Relaxed surfaces of Ca3TaGa3Si2O14 (P321)

Miller indices refer to the conventional cell with roughly a = 8.1 Å, c = 5.0 Å. A slab's termination, or an adsorbate's site, needn't be the most stable one. Unless it was free, the lattice is the bulk crystal's, which may come from another functional.

A (10-10) slab (6 Ca, 6 Ga, 28 O, 4 Si and 2 Ta atoms), relaxed in r2SCAN:
46
Lattice="4.9809 0 0 0 8.1314 0 0 0 29.4172" pbc="T T F"
O 2.108 7.052 7.702
Ca 0.135 6.338 8.428
O 1.853 1.442 8.695
Si 2.467 8.068 8.871
O 4.002 8.062 9.34
O 1.23 4.299 9.536
Ga 2.251 2.774 9.788
O 3.854 5.416 10.246
O 1.584 7.449 10.212
O 3.933 2.637 10.506
Ta 0.004 4.161 11.084
Ga 2.51 6.237 11.209
Ca 4.967 0.616 11.281
O 1.385 2.567 11.571
O 1.262 5.28 12.158
O 3.505 7.212 12.438
O 3.934 4.196 12.762
Ga 2.543 3.028 12.95
O 3.457 1.472 13.449
O 1.178 8.111 13.573
Si 2.773 8.111 13.608
Ca 0.012 5.804 14.105
O 1.532 3.413 14.443
O 3.449 7.479 14.975
Ca 4.969 1.738 15.312
Si 2.208 4.045 15.809
O 3.803 4.045 15.844
O 1.524 5.538 15.968
Ga 2.438 7.093 16.467
O 1.047 0.13 16.655
O 1.476 3.146 16.979
O 3.718 1.214 17.26
O 3.596 6.633 17.846
Ca 0.014 4.681 18.136
Ga 2.471 2.171 18.208
Ta 4.977 0.095 18.333
O 1.048 6.703 18.911
O 1.127 1.35 19.172
O 3.397 3.383 19.206
Ga 2.73 6.84 19.629
O 3.751 0.233 19.881
O 0.979 3.997 20.077
Si 2.513 4.002 20.546
O 3.128 5.507 20.722
Ca 4.846 2.273 20.989
O 2.873 2.986 21.715

A (02-21) slab (12 Ca, 12 Ga, 56 O, 8 Si and 4 Ta atoms), relaxed in r2SCAN with the first 39 atoms held:
92
Lattice="8.1314 0 0 -4.0657 12.1996 0 0 0 27.8926" pbc="T T F"
Ta 0 4.067 11.638
Ca 4.698 4.067 11.638
Ga -1.043 7.143 11.601
Ga 7.089 0.991 11.675
O 1.262 2.548 11.757
O -1.475 5.374 11.82
O -2.573 8.181 11.763
Si 4.066 0.472 11.971
Ca 1.717 9.851 12.085
O 0.213 8.09 12.546
O 3.254 7.499 12.727
O -0.682 11.343 12.661
O 4.066 1.773 12.891
Ga 2.085 6.101 13.076
O 4.066 10.429 13.26
O 3.254 4.703 13.424
O 7.45 0.859 13.49
O 0.213 4.112 13.605
Ca 1.717 2.351 14.066
Si 4.066 11.73 14.18
O -1.475 6.828 14.331
O 5.559 4.021 14.389
O 1.262 9.654 14.394
Ta 0 8.135 14.513
Ca 4.698 8.135 14.513
Ga -1.043 11.211 14.476
O 1.493 0.048 14.638
Ga -1.043 5.059 14.55
O 1.262 6.615 14.632
O -1.475 9.441 14.695
Si 4.066 4.539 14.846
Ca 5.783 1.719 14.96
O 0.213 12.157 15.421
O 3.384 3.21 15.536
O 3.254 11.566 15.602
O 4.066 5.84 15.766
Ga 2.085 10.168 15.951
O 0 2.297 16.136
O 3.254 8.77 16.3
O 3.388 4.721 7.616
O -1.573 8.121 7.752
O 4.172 1.964 7.961
Ca 4.918 6.584 8.034
O 2.879 7.479 8.072
O 3.492 10.61 8.125
Si 4.048 3.488 8.376
O 1.609 0.977 8.607
O 6.887 1.273 8.597
O 0.754 9.666 8.63
Ca -0.237 12.005 8.568
Ga 2.521 9.077 8.687
O 5.558 4.132 8.788
Ta -4.021 12.185 8.848
Si -0.742 8.849 8.897
Ga 6.877 3.014 9.159
Ca 2.002 5.711 9.164
O -1.543 10.192 9.472
O 0.299 3.859 9.614
O 3.242 3.505 9.887
O -0.338 7.65 9.975
Ga 2.139 2.084 10.152
O 4.087 6.321 10.435
O 3.27 8.966 10.549
O 3.21 0.649 10.603
O -3.978 12.098 10.711
O 6.62 2.687 11.137
Si 4.036 7.682 11.276
O 1.266 5.501 11.506
Ca -2.468 10.425 11.47
O 1.496 12.142 11.488
O -0.883 4.875 16.415
O 0.19 8.061 16.475
Ca 2.012 6.595 16.906
O 5.505 1.442 16.989
Si -0.101 3.576 17.117
Ga -0.929 9.363 17.15
O -2.425 8.27 17.311
Ca 0.613 0.008 17.402
Ga 2.905 3.126 17.374
O 0.941 10.484 17.378
O -1.501 11.04 17.388
Ta 4.165 0.113 17.519
O 2.599 1.335 17.54
O 1.407 4.21 17.464
Ca 5.333 5.873 17.725
Si 4.136 8.743 17.757
O 4.358 3.805 18.279
O 4.057 10.21 18.323
O 3.617 7.322 18.365
O -0.915 3.243 18.513
Ga 5.572 2.418 18.559
O 4.787 0.818 19.197

A (10-10) slab (9 Ca, 9 Ga, 42 O, 6 Si and 3 Ta atoms), relaxed in r2SCAN with the first 27 atoms held:
69
Lattice="4.9809 0 0 0 8.1314 0 0 0 36.4592" pbc="T T F"
Ca 0 5.783 14.161
O 1.55 3.384 14.552
O 3.431 7.45 14.865
Ca 0 1.717 15.256
Si 2.237 4.066 15.882
O 3.831 4.066 15.882
O 1.55 5.559 15.957
Ga 2.49 7.089 16.424
O 1.172 0.213 16.649
O 1.55 3.254 17.138
O 3.809 1.262 17.255
O 3.809 6.657 17.624
Ta 0 0 18.23
Ga 2.49 2.085 18.23
Ca 0 4.698 18.23
O 1.172 6.657 18.835
O 1.172 1.262 19.204
O 3.431 3.254 19.321
O 3.809 0.213 19.81
Ga 2.49 7.089 20.035
O 3.431 5.559 20.502
O 1.15 4.066 20.577
Si 2.743 4.066 20.577
Ca 0 1.717 21.203
O 1.55 7.45 21.594
O 3.431 3.384 21.907
Ca 0 5.783 22.298
O 2.007 7.109 7.654
Ca 0.071 6.348 8.418
O 1.758 1.463 8.755
Si 2.382 8.084 8.851
O 3.919 8.072 9.306
O 1.208 4.329 9.573
Ga 2.216 2.796 9.824
O 3.816 5.421 10.249
O 1.498 7.416 10.169
O 3.905 2.659 10.515
Ta 4.947 4.184 11.111
Ca 4.93 0.637 11.231
Ga 2.449 6.239 11.182
O 1.349 2.597 11.611
O 1.235 5.29 12.193
O 3.44 7.285 12.338
O 3.899 4.221 12.79
Ga 2.503 3.058 12.995
O 3.435 1.502 13.441
Si 2.738 0.01 13.548
O 1.141 0.037 13.558
Si 2.243 0.01 22.912
O 3.839 0.037 22.901
O 1.546 1.502 23.019
Ga 2.478 3.058 23.464
O 1.081 4.221 23.669
O 1.541 7.285 24.121
O 3.746 5.29 24.267
O 3.632 2.597 24.848
Ca 0.051 0.637 25.228
Ta 0.034 4.184 25.349
Ga 2.532 6.239 25.277
O 1.075 2.659 25.944
O 1.165 5.421 26.21
O 3.483 7.416 26.291
Ga 2.765 2.796 26.635
O 3.773 4.329 26.886
O 1.062 8.072 27.153
Si 2.599 8.084 27.608
O 3.223 1.463 27.704
Ca 4.91 6.348 28.041
O 2.974 7.109 28.805
